Relaxed structures from a DFT study of SH on N's site in free-standing monolayer h-BN

They can include metastable forms and reference structures, such as a clean host or a free molecule. Learned potentials proposed many of the starting structures, and made any amorphous part.

A slab (B81HN80S, charge +2), relaxed in HSE06:
163
Lattice="22.4557 0 0 -11.2278 19.4472 0 0 0 16" pbc="T T F"
S 0.109 1.503 6.766
B 21.076 2.256 7.594
B 11.244 19.285 7.594
N 19.93 1.451 7.787
N 9.975 18.695 7.787
B 8.721 19.44 7.821
N -1.265 3.631 7.923
N -9.964 18.696 7.923
B 18.684 2.171 8.016
B 9.975 17.256 8.016
N 7.49 18.729 7.988
B 17.462 0.001 8.084
N 17.458 1.443 8.108
N 18.703 3.608 8.107
B -0.006 4.344 8.083
B 19.937 4.344 8.102
N 8.731 16.558 8.108
N 11.229 16.553 8.107
B 7.485 17.282 8.084
B 12.483 17.254 8.101
B -8.716 19.43 8.083
B 14.972 0 8.235
N 2.525 1.426 8.168
B 3.766 2.151 8.236
B 16.211 2.165 8.209
N 1.25 3.634 8.169
B 2.498 4.346 8.237
B 17.454 4.328 8.225
N -2.502 5.771 8.231
N -0.004 5.771 8.193
B -1.257 6.496 8.241
B 6.239 15.127 8.235
B 8.733 15.117 8.21
B 11.228 15.112 8.225
N -8.728 16.555 8.231
N 6.242 16.568 8.171
B -7.478 17.271 8.24
B 4.993 17.288 8.196
N -7.479 18.719 8.192
N 4.994 18.729 8.171
B 9.984 -0.001 8.348
B 12.481 0.001 8.316
N 5.003 1.436 8.264
N 7.491 1.439 8.334
N 12.477 1.44 8.326
N 14.969 1.441 8.253
B 1.265 2.17 8.266
B 6.248 2.158 8.309
B 13.721 2.162 8.306
N 3.74 3.6 8.27
N 6.238 3.599 8.325
N 13.722 3.601 8.333
N 16.214 3.603 8.254
B 4.997 4.325 8.308
B 14.966 4.322 8.317
N 2.498 5.775 8.265
N 4.989 5.763 8.325
N 17.461 5.764 8.298
B 1.25 6.494 8.262
B 3.745 6.492 8.31
B 18.702 6.489 8.299
N -1.25 7.927 8.31
N 1.247 7.927 8.312
N 3.744 7.928 8.335
B -0.003 8.648 8.327
B 2.497 8.651 8.334
N 2.496 10.087 8.35
B 3.744 10.807 8.348
N 3.744 12.247 8.338
N 6.239 12.245 8.327
N 8.733 12.243 8.333
B 2.496 12.968 8.34
B 4.994 12.968 8.316
B 7.486 12.962 8.307
B 9.979 12.96 8.318
N 2.498 14.407 8.323
N 4.993 14.408 8.281
N 7.486 14.403 8.253
N 9.98 14.401 8.254
N 12.476 14.4 8.298
B -6.234 15.12 8.35
B 1.252 15.128 8.335
B 3.745 15.127 8.286
B 13.723 15.112 8.299
N -6.235 16.561 8.31
N 1.251 16.567 8.322
N 3.746 16.568 8.256
B -4.987 17.281 8.326
B 0.004 17.285 8.34
B 2.498 17.287 8.286
N -4.987 18.724 8.311
N -2.492 18.725 8.349
N 0.003 18.726 8.337
N 2.499 18.728 8.28
B -6.226 19.443 8.261
B -3.735 19.444 8.333
N 9.983 1.439 8.353
B 8.74 2.161 8.352
B 11.232 2.159 8.35
N 8.733 3.6 8.363
N 11.228 3.601 8.366
B 7.491 4.319 8.354
B 9.981 4.321 8.374
B 12.476 4.323 8.364
N 7.483 5.761 8.366
N 9.979 5.761 8.387
N 12.474 5.761 8.385
N 14.968 5.763 8.356
B 6.239 6.488 8.354
B 8.736 6.484 8.383
B 11.228 6.48 8.394
B 13.719 6.483 8.385
B 16.214 6.484 8.351
N -3.746 7.926 8.353
N 6.238 7.923 8.363
N 8.731 7.922 8.387
N 11.226 7.921 8.403
N 13.721 7.922 8.405
N 16.216 7.923 8.388
B -2.498 8.648 8.35
B 4.994 8.649 8.352
B 7.486 8.643 8.375
B 9.979 8.644 8.395
B 12.475 8.643 8.408
B 14.967 8.641 8.406
B 17.46 8.646 8.386
N -4.991 10.084 8.406
N -2.496 10.085 8.381
N 0 10.085 8.357
N 4.991 10.086 8.354
N 7.485 10.083 8.366
N 9.979 10.082 8.386
N 12.474 10.082 8.405
N 14.969 10.082 8.415
B -6.238 10.804 8.412
B -3.744 10.803 8.4
B -1.25 10.807 8.375
B 1.251 10.808 8.357
B 6.239 10.807 8.351
B 8.734 10.804 8.364
B 11.227 10.8 8.385
B 13.72 10.802 8.406
N -6.238 12.242 8.406
N -3.742 12.244 8.403
N -1.247 12.245 8.383
N 1.249 12.246 8.359
N 11.227 12.241 8.356
N 13.722 12.242 8.388
B -4.991 12.963 8.399
B -2.493 12.966 8.391
B 0.001 12.965 8.368
B 12.475 12.96 8.351
B 14.971 12.958 8.386
N -7.484 14.4 8.352
N -4.989 14.403 8.381
N -2.494 14.405 8.383
N 0.002 14.406 8.36
B -3.74 15.121 8.375
B -1.247 15.126 8.368
N -3.741 16.564 8.356
N -1.245 16.566 8.358
B -2.49 17.286 8.356
H 0.599 1.786 9.234

A slab (B81HN80S, charge -1, net moment 1 μB), relaxed in r2SCAN+rVV10:
163
Lattice="22.4948 0 0 -11.2474 19.4811 0 0 0 16" pbc="T T F"
N 1.247 12.261 6.645
B -0.003 12.983 6.641
B 2.496 12.982 6.64
N -0.005 14.427 6.63
N 2.493 14.426 6.632
B 1.244 15.149 6.632
B -1.255 15.151 6.645
N 1.243 16.592 6.64
B 9.993 0.001 6.702
B 12.493 -0.001 6.687
N 9.998 1.444 6.726
N 12.497 1.442 6.709
B 11.248 2.165 6.723
B 13.749 2.162 6.735
N 11.251 3.609 6.739
N 13.752 3.606 6.749
B 12.503 4.328 6.743
N 12.504 5.773 6.746
B 11.253 6.495 6.748
N 11.253 7.94 6.74
N 13.754 7.938 6.743
B 7.5 8.659 6.747
B 10.002 8.662 6.738
B 12.504 8.662 6.737
B 15.006 8.658 6.744
N -4.995 10.098 6.725
N -2.496 10.093 6.714
N 0.001 10.094 6.707
N 2.5 10.096 6.702
N 5 10.1 6.705
N 7.501 10.104 6.715
N 10.002 10.106 6.727
N 12.502 10.107 6.733
N 15.001 10.104 6.732
B -6.244 10.825 6.724
B -3.745 10.818 6.706
B -1.248 10.815 6.69
B 1.249 10.815 6.682
B 3.748 10.817 6.684
B 6.249 10.822 6.698
B 8.75 10.828 6.718
B 11.251 10.832 6.733
B 13.751 10.831 6.735
N -6.249 12.271 6.719
N -3.75 12.265 6.685
N -1.252 12.261 6.657
N 3.746 12.262 6.652
N 6.248 12.265 6.681
N 8.75 12.271 6.718
N 11.25 12.275 6.746
N 13.748 12.275 6.744
B -7.499 13.001 6.743
B -5 12.993 6.702
B -2.502 12.986 6.664
B 4.996 12.984 6.664
B 7.498 12.99 6.706
B 9.999 13 6.749
N -5.004 14.437 6.709
N -2.504 14.43 6.658
N 4.993 14.426 6.667
N 7.494 14.431 6.728
B 3.743 15.148 6.655
B 6.243 15.15 6.714
B -3.755 15.157 6.689
N -3.754 16.599 6.708
N -1.255 16.595 6.653
N 3.74 16.59 6.674
B -2.506 17.319 6.69
B -0.006 17.316 6.653
B 2.493 17.313 6.665
B 4.991 17.312 6.731
N -2.503 18.762 6.714
N -0.005 18.759 6.672
N 2.493 18.756 6.686
B 3.744 19.477 6.733
B 7.492 0.005 6.78
N 7.501 1.447 6.811
N 14.994 1.439 6.755
B 8.746 2.166 6.775
B 16.25 2.157 6.815
N 8.752 3.61 6.793
N 16.254 3.602 6.818
B 10 4.33 6.764
B 15.008 4.324 6.778
N 7.505 5.776 6.831
N 10.004 5.775 6.763
N 15.005 5.769 6.771
N 17.508 5.763 6.831
B -3.728 6.474 6.842
B 6.249 6.493 6.847
B 8.751 6.495 6.781
B 13.756 6.492 6.752
B 16.261 6.486 6.786
N -3.739 7.925 6.783
N -1.241 7.923 6.805
N 1.254 7.93 6.819
N 3.754 7.936 6.801
N 6.253 7.938 6.779
N 8.753 7.94 6.754
N 16.254 7.933 6.76
B -2.488 8.644 6.766
B 0.005 8.646 6.776
B 2.5 8.65 6.772
B -4.987 8.65 6.755
B 4.999 8.655 6.76
B 12.498 13.004 6.764
N -7.503 14.445 6.769
N 9.997 14.44 6.79
N 12.495 14.445 6.808
B -8.754 15.18 6.823
B -6.255 15.168 6.756
B 8.744 15.159 6.79
B 11.246 15.176 6.843
N -6.256 16.609 6.796
N 6.236 16.588 6.755
B -5.007 17.327 6.774
N -5.002 18.766 6.82
N 4.986 18.752 6.766
B 4.992 0.011 6.944
N 17.489 1.433 6.88
B 6.247 2.168 6.913
N 6.256 3.613 6.939
B 7.498 4.33 6.853
B 17.516 4.315 6.867
N -2.483 5.753 6.915
N 5.007 5.776 6.935
B -1.229 6.47 6.906
B 1.256 6.481 6.946
B 3.752 6.49 6.908
N -8.757 16.619 6.899
N 8.736 16.594 6.861
N 11.242 16.612 6.94
B -7.508 17.346 6.895
B 7.486 17.312 6.851
N 7.473 18.744 6.935
B 6.238 19.472 6.861
N 5.01 1.45 6.997
B 18.749 2.147 6.996
N 18.757 3.594 6.96
B -2.465 4.299 7.018
B 4.998 4.329 7.039
N 0.014 5.757 7.011
N 2.511 5.777 6.997
B 9.984 17.328 6.98
B -10.006 17.361 7.002
N -7.504 18.779 7.003
N 9.964 18.749 7.15
B 8.719 19.464 7.099
B 2.497 0.044 7.248
N 19.97 1.417 7.156
B 3.762 2.159 7.248
N -1.228 3.585 7.199
N 3.77 3.619 7.236
B 2.502 4.342 7.25
N -10.006 18.789 7.189
B 0.037 4.305 7.255
B 22.456 0 7.366
B 21.227 2.129 7.368
N 2.557 1.444 7.506
N 1.281 3.656 7.511
B 1.552 2.337 8.249
S -0.112 1.374 8.666
H 1.976 2.58 9.37

A slab (B81HN80S, charge -1, net moment 1 μB), relaxed in HSE06:
163
Lattice="22.4557 0 0 -11.2278 19.4472 0 0 0 16" pbc="T T F"
N -0.006 14.402 6.647
N 2.489 14.4 6.648
B 1.242 15.122 6.646
N 1.24 16.563 6.648
B 9.975 0.001 6.695
B 12.471 -0.002 6.678
N 9.98 1.441 6.712
N 12.475 1.439 6.694
N 14.968 1.436 6.739
B 11.228 2.161 6.707
B 13.725 2.158 6.718
N 11.232 3.602 6.72
N 13.728 3.6 6.729
B 9.982 4.322 6.745
B 12.481 4.321 6.724
N 9.986 5.764 6.747
N 12.482 5.763 6.73
B 11.233 6.484 6.734
B 13.732 6.481 6.738
N 8.738 7.926 6.747
N 11.234 7.926 6.732
N 13.73 7.924 6.736
B 7.487 8.644 6.745
B 9.985 8.647 6.734
B 12.482 8.647 6.733
B 14.979 8.642 6.741
N -4.986 10.08 6.732
N -2.492 10.076 6.724
N 0.001 10.077 6.717
N 2.495 10.079 6.711
N 4.991 10.083 6.712
N 7.488 10.086 6.719
N 9.984 10.089 6.729
N 12.48 10.089 6.736
N 14.974 10.086 6.736
B -6.233 10.806 6.732
B -3.739 10.799 6.718
B -1.246 10.796 6.704
B 1.246 10.796 6.695
B 3.741 10.799 6.695
B 6.238 10.804 6.706
B 8.735 10.809 6.723
B 11.231 10.813 6.738
B 13.727 10.812 6.741
N -6.239 12.249 6.732
N -3.744 12.243 6.701
N -1.25 12.24 6.675
N 1.244 12.239 6.662
N 3.739 12.241 6.668
N 6.236 12.244 6.693
N 8.734 12.249 6.728
B -4.992 12.97 6.718
B -2.498 12.963 6.682
B -0.004 12.96 6.66
B 2.491 12.96 6.657
B 4.987 12.961 6.678
B 7.484 12.968 6.717
N -4.996 14.411 6.724
N -2.5 14.405 6.675
N 4.983 14.401 6.68
N 7.481 14.405 6.738
B -3.748 15.13 6.704
B -1.253 15.125 6.66
B 3.736 15.121 6.667
B 6.231 15.123 6.723
N -3.748 16.57 6.717
N -1.253 16.565 6.662
N 3.733 16.56 6.68
B -2.502 17.289 6.695
B -0.006 17.285 6.657
B 2.488 17.283 6.667
B 4.981 17.281 6.733
N -2.499 18.729 6.711
N -0.005 18.726 6.668
N 2.488 18.723 6.681
B 3.737 19.443 6.724
B 7.478 0.004 6.773
N 7.487 1.444 6.798
B 8.731 2.162 6.76
B 16.222 2.153 6.798
N 8.736 3.604 6.774
N 16.226 3.595 6.799
B 7.485 4.322 6.835
B 14.982 4.316 6.759
N 7.491 5.765 6.815
N 14.979 5.759 6.755
N 17.477 5.752 6.816
B -3.722 6.463 6.831
B 6.238 6.481 6.835
B 8.736 6.484 6.768
B 16.233 6.474 6.774
N -3.733 7.911 6.78
N -1.239 7.909 6.803
N 1.251 7.917 6.818
N 3.747 7.923 6.799
N 6.242 7.925 6.774
N 16.226 7.918 6.755
B -4.979 8.635 6.754
B -2.484 8.629 6.767
B 0.005 8.631 6.778
B 2.496 8.635 6.774
B 4.991 8.64 6.76
N 11.23 12.253 6.754
N 13.723 12.253 6.754
B -7.487 12.979 6.754
B 9.981 12.977 6.758
B 12.476 12.981 6.773
N -7.491 14.419 6.779
N 9.979 14.415 6.798
N 12.473 14.42 6.816
B -6.245 15.142 6.767
B 8.728 15.133 6.797
B -8.739 15.153 6.83
B 11.226 15.15 6.849
N -6.246 16.58 6.802
N 6.225 16.558 6.759
B -4.998 17.296 6.778
N -4.994 18.733 6.817
N 4.977 18.719 6.76
B 4.982 0.011 6.937
N 17.459 1.43 6.866
B 6.236 2.164 6.898
N 6.245 3.606 6.921
N 18.725 3.587 6.943
B 17.486 4.307 6.85
N -2.478 5.742 6.903
N 4.998 5.766 6.922
B -1.227 6.458 6.898
B 1.254 6.47 6.938
B 3.745 6.479 6.899
N -8.742 16.59 6.901
N 8.721 16.565 6.865
N 11.222 16.583 6.943
B -7.496 17.316 6.896
B 7.472 17.281 6.852
N 7.459 18.712 6.93
B 6.227 19.438 6.852
N 5.001 1.447 6.985
B 18.716 2.142 6.982
B -2.46 4.29 7.003
B 4.989 4.321 7.022
N 0.014 5.746 6.999
N 2.507 5.768 6.987
B -9.989 17.332 7.002
B 9.966 17.298 6.982
N -7.492 18.747 6.998
N 19.934 1.415 7.148
N 9.946 18.717 7.148
B 8.704 19.43 7.094
B 2.492 0.044 7.239
B 3.755 2.156 7.234
N -1.225 3.577 7.183
N 3.763 3.613 7.218
B 0.037 4.297 7.24
B 2.497 4.335 7.236
N -9.99 18.758 7.183
B 22.415 0.001 7.363
B 21.19 2.124 7.361
N 2.553 1.443 7.494
N 1.279 3.65 7.496
B 1.548 2.333 8.232
S -0.11 1.377 8.651
H 1.968 2.576 9.354

A slab (B81HN80S, charge -2), relaxed in r2SCAN+rVV10:
163
Lattice="22.4948 0 0 -11.2474 19.4811 0 0 0 16" pbc="T T F"
N -1.257 12.255 6.65
N -0.014 14.422 6.646
B 9.987 0.002 6.725
N 12.495 1.44 6.73
B 13.753 2.158 6.746
N 15.019 5.764 6.744
B 13.771 6.49 6.745
B 16.283 6.472 6.739
N -3.724 7.902 6.719
N -1.232 7.903 6.734
N 13.764 7.939 6.735
N 16.266 7.925 6.721
B -4.971 8.635 6.71
B -2.478 8.624 6.708
B 0.009 8.629 6.738
B 12.514 8.668 6.744
B 15.018 8.656 6.722
N -4.99 10.091 6.691
N -2.494 10.082 6.677
N 0.001 10.084 6.69
N 2.499 10.091 6.721
N 12.508 10.114 6.735
N 15.006 10.106 6.712
B -6.239 10.828 6.697
B -3.742 10.812 6.676
B -1.248 10.805 6.67
B 1.247 10.806 6.689
B 3.746 10.812 6.72
B 6.25 10.824 6.746
B 11.257 10.845 6.744
B 13.757 10.842 6.722
N -6.253 12.278 6.691
N -3.754 12.263 6.662
N 1.241 12.254 6.662
N 3.741 12.256 6.692
N 6.245 12.265 6.726
N 8.751 12.279 6.747
N 11.252 12.288 6.743
N 13.747 12.289 6.721
B -7.504 13.022 6.71
B -5.005 12.998 6.676
B -2.506 12.983 6.653
B -0.009 12.976 6.651
B 2.489 12.975 6.673
B 4.99 12.979 6.709
B 7.496 12.996 6.742
B 12.497 13.029 6.738
N -5.012 14.444 6.679
N -2.512 14.429 6.651
N 2.483 14.418 6.669
N 4.981 14.418 6.712
N -7.516 14.469 6.72
B -1.264 15.149 6.652
B 1.235 15.143 6.66
B 3.733 15.141 6.697
B -6.267 15.187 6.71
B -3.764 15.162 6.672
N -6.269 16.626 6.737
N -3.763 16.604 6.694
N -1.264 16.593 6.665
N 1.231 16.586 6.67
N 3.724 16.58 6.713
B -5.019 17.338 6.742
B -2.515 17.322 6.693
B -0.015 17.313 6.675
B 2.482 17.308 6.698
N 2.48 18.75 6.715
N -2.509 18.764 6.726
N -0.012 18.756 6.696
B 1.239 19.477 6.712
B 7.484 0.01 6.789
N 9.998 1.445 6.756
N 14.992 1.432 6.76
N 17.489 1.419 6.846
N 7.502 1.452 6.841
B 16.261 2.145 6.794
B 8.747 2.169 6.814
B 11.249 2.164 6.75
N 8.759 3.614 6.844
N 11.258 3.61 6.768
N 13.76 3.603 6.75
N 16.267 3.591 6.777
N 18.784 3.566 6.82
B -2.395 4.213 6.832
B 10.007 4.332 6.806
B 12.513 4.327 6.758
B 15.026 4.315 6.756
B 17.549 4.29 6.782
N -2.452 5.703 6.789
N 17.527 5.744 6.752
N 10.013 5.779 6.808
N 12.514 5.774 6.758
B -3.696 6.436 6.753
B -1.211 6.434 6.8
B 8.759 6.5 6.838
B 11.264 6.498 6.776
N 1.259 7.919 6.797
N 3.759 7.935 6.836
N 6.26 7.943 6.84
N 8.762 7.946 6.806
N 11.263 7.945 6.764
B 2.501 8.64 6.784
B 5.002 8.654 6.809
B 7.506 8.664 6.803
B 10.01 8.669 6.774
N 5.002 10.1 6.751
N 7.506 10.109 6.764
N 10.008 10.114 6.756
B 8.755 10.837 6.755
B 10 13.019 6.754
N 7.487 14.431 6.757
N 9.994 14.456 6.775
N 12.489 14.471 6.751
B 6.232 15.144 6.752
B -8.771 15.227 6.753
B 8.739 15.174 6.791
B 11.24 15.217 6.781
N 6.216 16.575 6.786
N 8.724 16.6 6.844
N 11.232 16.648 6.819
N -8.784 16.67 6.789
B 4.977 17.303 6.763
B 7.47 17.304 6.847
B -7.53 17.379 6.802
B -10.046 17.464 6.832
N 4.966 18.741 6.787
N -5.009 18.776 6.802
B 3.735 19.47 6.754
B 6.224 19.462 6.848
B 4.976 0.026 6.91
B 18.784 2.117 6.892
N -1.155 3.479 6.898
B 7.504 4.334 6.919
N 0.03 5.727 6.904
N 7.515 5.781 6.902
B 1.261 6.46 6.906
B 3.755 6.486 6.948
B 6.256 6.496 6.917
B 9.976 17.372 6.891
N 7.44 18.725 6.899
N -7.522 18.807 6.906
N -10.062 18.905 6.898
B -0.139 0.268 7.006
N 19.982 1.384 6.98
N 5.01 1.461 7.007
B -1.086 1.91 7.008
B 6.245 2.173 6.952
N 6.266 3.618 7.007
N 2.521 5.772 7.003
N 5.017 5.781 7.005
N 9.94 18.776 6.979
B 8.694 19.449 6.963
B 2.452 0.088 7.1
B 0.053 4.244 7.099
B 5.002 4.331 7.113
B 3.753 2.163 7.278
N 3.78 3.625 7.304
B 2.5 4.332 7.276
N 2.55 1.455 7.489
N 1.285 3.645 7.489
B 1.504 2.311 8.257
S -0.127 1.37 8.744
H 1.99 2.593 9.354

A slab (B81HN80S, charge -2), relaxed in HSE06:
163
Lattice="22.4557 0 0 -11.2278 19.4472 0 0 0 16" pbc="T T F"
N 12.477 5.762 6.645
B 11.228 6.482 6.64
N 11.229 7.923 6.634
N 13.725 7.923 6.648
B 9.98 8.643 6.642
B 12.476 8.643 6.64
N 9.981 10.084 6.65
B 9.979 0 6.693
B 12.476 0 6.694
N 9.98 1.44 6.685
N 12.476 1.44 6.683
B 8.731 2.16 6.713
B 11.227 2.16 6.672
B 13.723 2.161 6.703
N 8.732 3.601 6.702
N 11.228 3.601 6.658
N 13.725 3.601 6.686
B 9.979 4.321 6.667
B 12.476 4.321 6.659
B 14.971 4.322 6.718
N 7.485 5.761 6.722
N 9.98 5.762 6.653
N 14.973 5.762 6.694
B 8.731 6.481 6.673
B 13.724 6.482 6.658
B 16.22 6.482 6.725
N 6.237 7.921 6.702
N 8.733 7.922 6.654
N 16.221 7.922 6.693
B -4.987 8.642 6.711
B 4.99 8.641 6.712
B 7.484 8.641 6.669
B 14.973 8.643 6.665
N -4.988 10.083 6.689
N -2.492 10.08 6.718
N 0.001 10.08 6.73
N 2.495 10.081 6.712
N 4.99 10.083 6.684
N 7.486 10.083 6.661
N 12.477 10.085 6.651
N 14.972 10.084 6.664
B -6.236 10.805 6.679
B -3.74 10.802 6.697
B -1.245 10.801 6.712
B 1.248 10.801 6.709
B 3.743 10.802 6.691
B 6.238 10.803 6.674
B 8.733 10.803 6.664
B 11.229 10.804 6.664
B 13.724 10.805 6.668
N -6.237 12.246 6.693
N -3.742 12.244 6.691
N -1.247 12.243 6.692
N 1.248 12.243 6.69
N 3.744 12.244 6.686
N 6.238 12.244 6.686
N 8.734 12.245 6.693
N 11.229 12.246 6.703
N 13.724 12.246 6.7
B -7.484 12.967 6.718
B -4.99 12.967 6.701
B -2.494 12.965 6.691
B 0.001 12.964 6.688
B 2.496 12.964 6.689
B 4.991 12.964 6.695
B 7.486 12.963 6.709
B 9.982 12.965 6.727
B 12.477 12.966 6.734
N -4.992 14.409 6.724
N -2.495 14.406 6.695
N 0.001 14.405 6.686
N 2.497 14.406 6.695
N 4.992 14.406 6.721
B -3.743 15.128 6.717
B -1.247 15.126 6.69
B 1.248 15.125 6.691
B 3.744 15.126 6.717
N -3.745 16.568 6.736
N -1.248 16.567 6.693
N 1.249 16.566 6.695
N 3.745 16.567 6.739
B -2.496 17.288 6.714
B 0 17.286 6.69
B 2.496 17.286 6.717
N -2.497 18.728 6.716
N 0.001 18.727 6.687
N 2.498 18.727 6.718
B 7.482 0.001 6.765
B 14.971 0 6.76
N 7.485 1.441 6.763
N 14.971 1.441 6.751
B 16.214 2.162 6.812
N 6.238 3.602 6.845
N 16.22 3.601 6.789
B 7.482 4.32 6.752
N 4.992 5.761 6.844
N 17.468 5.761 6.8
B -3.74 6.482 6.829
B 3.744 6.482 6.847
B 6.235 6.479 6.752
N -3.74 7.92 6.76
N -1.243 7.915 6.82
N 1.248 7.918 6.818
N 3.744 7.922 6.759
B -2.49 8.638 6.764
B 0.003 8.639 6.789
B 2.495 8.639 6.76
N -7.485 14.408 6.769
N 7.486 14.405 6.757
N 9.982 14.406 6.798
N 12.476 14.406 6.81
B -8.731 15.127 6.839
B -6.239 15.132 6.772
B 6.239 15.125 6.764
B 8.732 15.12 6.819
N -6.242 16.573 6.829
N 6.241 16.568 6.821
B -4.992 17.291 6.797
B 4.991 17.286 6.794
N -4.993 18.729 6.825
N 4.994 18.728 6.818
B 4.989 0.004 6.948
B 17.463 0 6.916
N 17.46 1.441 6.912
B 6.238 2.161 6.851
B 4.988 4.32 6.944
B 17.465 4.324 6.858
N -2.495 5.763 6.944
B -1.237 6.475 6.937
B 1.251 6.478 6.942
B 11.23 15.123 6.868
N 8.731 16.56 6.918
B -7.486 17.298 6.946
B 7.485 17.284 6.919
N 4.999 1.441 6.962
N 18.71 3.604 7.005
N 0.005 5.753 7.047
N 2.501 5.768 6.957
N -8.731 16.565 6.954
N 11.229 16.561 7.014
N 7.487 18.728 7.016
B 18.69 2.167 7.053
B -2.503 4.337 7.095
B -9.97 17.271 7.104
B 9.974 17.262 7.059
N -7.49 18.735 7.054
B 3.764 2.155 7.2
N 3.755 3.608 7.151
B 2.501 4.343 7.197
B 8.718 19.438 7.225
B 2.517 0.027 7.338
N 19.925 1.444 7.29
B 0.035 4.327 7.332
N 9.965 18.694 7.294
N -1.269 3.628 7.381
N -9.967 18.695 7.388
N 2.561 1.438 7.506
N 1.279 3.659 7.503
B 21.06 2.24 7.62
B 11.222 19.279 7.623
B 1.598 2.364 8.232
S -0.071 1.401 8.589
H 1.98 2.586 9.366

A slab (B81HN80S, charge +1, net moment 1 μB), relaxed in HSE06:
163
Lattice="22.4557 0 0 -11.2278 19.4472 0 0 0 16" pbc="T T F"
S 0.098 1.498 6.778
B 21.065 2.257 7.595
B 11.239 19.275 7.592
N 19.925 1.449 7.793
N 9.97 18.692 7.79
B 8.715 19.437 7.831
N -1.269 3.632 7.911
N -9.964 18.693 7.907
B 18.677 2.171 8.026
B 9.971 17.25 8.022
N 7.487 18.728 8.007
B 17.457 0 8.109
N 2.528 1.428 8.142
N 17.455 1.442 8.129
N 1.253 3.636 8.144
N 18.7 3.607 8.108
B 19.931 4.348 8.092
B -0.012 4.35 8.066
N 8.729 16.556 8.126
N 11.227 16.552 8.103
B 12.484 17.247 8.086
B 7.481 17.279 8.108
B -8.714 19.423 8.062
B 1.281 2.18 8.222
B 3.772 2.156 8.238
B 16.205 2.164 8.236
B 2.505 4.35 8.24
B 17.449 4.329 8.229
N -2.505 5.772 8.211
N -0.006 5.77 8.179
B -1.26 6.497 8.219
B 8.729 15.113 8.233
B 11.226 15.108 8.224
N -8.729 16.553 8.205
N 6.24 16.567 8.204
B -7.478 17.268 8.213
B 4.988 17.285 8.231
N -7.481 18.718 8.173
N 4.992 18.728 8.205
B 14.968 0 8.274
N 5.003 1.436 8.275
N 14.968 1.441 8.291
B 6.251 2.159 8.341
N 3.739 3.599 8.283
N 16.212 3.602 8.273
B 5.001 4.328 8.345
B 14.963 4.324 8.345
N 2.498 5.775 8.279
N 17.459 5.764 8.289
B 1.248 6.496 8.261
B 3.748 6.495 8.344
B 16.209 6.485 8.347
B 18.699 6.493 8.277
N -3.748 7.926 8.318
N -1.252 7.927 8.283
N 1.245 7.925 8.313
B -2.502 8.649 8.314
B -0.004 8.65 8.311
N -2.498 10.085 8.338
N -0.002 10.085 8.34
B -1.25 10.807 8.343
B -4.991 12.961 8.348
B 9.979 12.957 8.341
B 12.474 12.955 8.342
B 14.97 12.956 8.346
N -7.485 14.398 8.313
N -4.99 14.402 8.333
N 2.496 14.406 8.348
N 4.992 14.407 8.322
N 7.484 14.402 8.29
N 9.978 14.399 8.269
N 12.474 14.398 8.283
B -6.236 15.116 8.308
B -3.742 15.121 8.339
B 3.743 15.126 8.321
B 6.237 15.123 8.273
B 13.725 15.108 8.271
N -6.236 16.56 8.276
N -3.743 16.564 8.335
N 1.249 16.566 8.347
N 3.745 16.567 8.293
B -4.986 17.279 8.305
B 2.495 17.286 8.321
N -4.989 18.723 8.307
N 2.497 18.727 8.322
B -6.226 19.441 8.256
B -3.737 19.444 8.349
B 9.983 -0.001 8.382
B 12.476 0 8.359
N 7.489 1.439 8.368
N 9.981 1.439 8.403
N 12.475 1.44 8.378
B 8.739 2.16 8.402
B 11.229 2.161 8.406
B 13.719 2.162 8.352
N 6.237 3.6 8.371
N 8.732 3.6 8.425
N 11.227 3.6 8.428
N 13.72 3.601 8.377
B 7.49 4.323 8.414
B 9.981 4.322 8.44
B 12.473 4.322 8.416
N 4.989 5.762 8.372
N 7.483 5.761 8.435
N 12.473 5.761 8.432
N 14.966 5.762 8.372
B 6.241 6.486 8.415
B 11.226 6.482 8.45
B 13.718 6.483 8.411
N 3.743 7.927 8.372
N 6.237 7.923 8.427
N 13.72 7.922 8.418
N 16.214 7.923 8.368
B 2.496 8.65 8.354
B 4.993 8.648 8.404
B 7.486 8.644 8.441
B 9.979 8.642 8.45
B 12.473 8.641 8.431
B 14.965 8.643 8.394
B 17.458 8.646 8.35
N -4.993 10.084 8.359
N 2.494 10.085 8.37
N 4.99 10.085 8.405
N 7.484 10.083 8.428
N 9.978 10.082 8.431
N 12.473 10.081 8.416
N 14.968 10.082 8.39
B -3.746 10.805 8.35
B 1.247 10.807 8.358
B 3.743 10.807 8.385
B 6.238 10.805 8.407
B 8.732 10.801 8.415
B 11.226 10.799 8.409
B 13.72 10.8 8.393
B 16.214 10.802 8.37
N -6.239 12.242 8.357
N -3.744 12.244 8.351
N -1.248 12.245 8.352
N 1.247 12.245 8.363
N 3.743 12.246 8.374
N 6.237 12.244 8.378
N 8.731 12.242 8.375
N 11.226 12.241 8.368
N 13.721 12.241 8.365
B -2.496 12.964 8.351
B -0.001 12.966 8.357
B 2.495 12.966 8.362
B 4.99 12.965 8.36
B 7.484 12.961 8.351
N -2.495 14.404 8.35
N 0 14.405 8.357
B -1.247 15.124 8.356
B 1.248 15.126 8.351
N -1.247 16.565 8.36
B -2.493 17.284 8.354
B 0.001 17.286 8.36
N -2.494 18.725 8.366
N 0.001 18.726 8.372
N 9.978 5.761 8.455
B 8.734 6.483 8.453
N 8.731 7.922 8.455
N 11.225 7.921 8.451
H 0.637 1.807 9.222
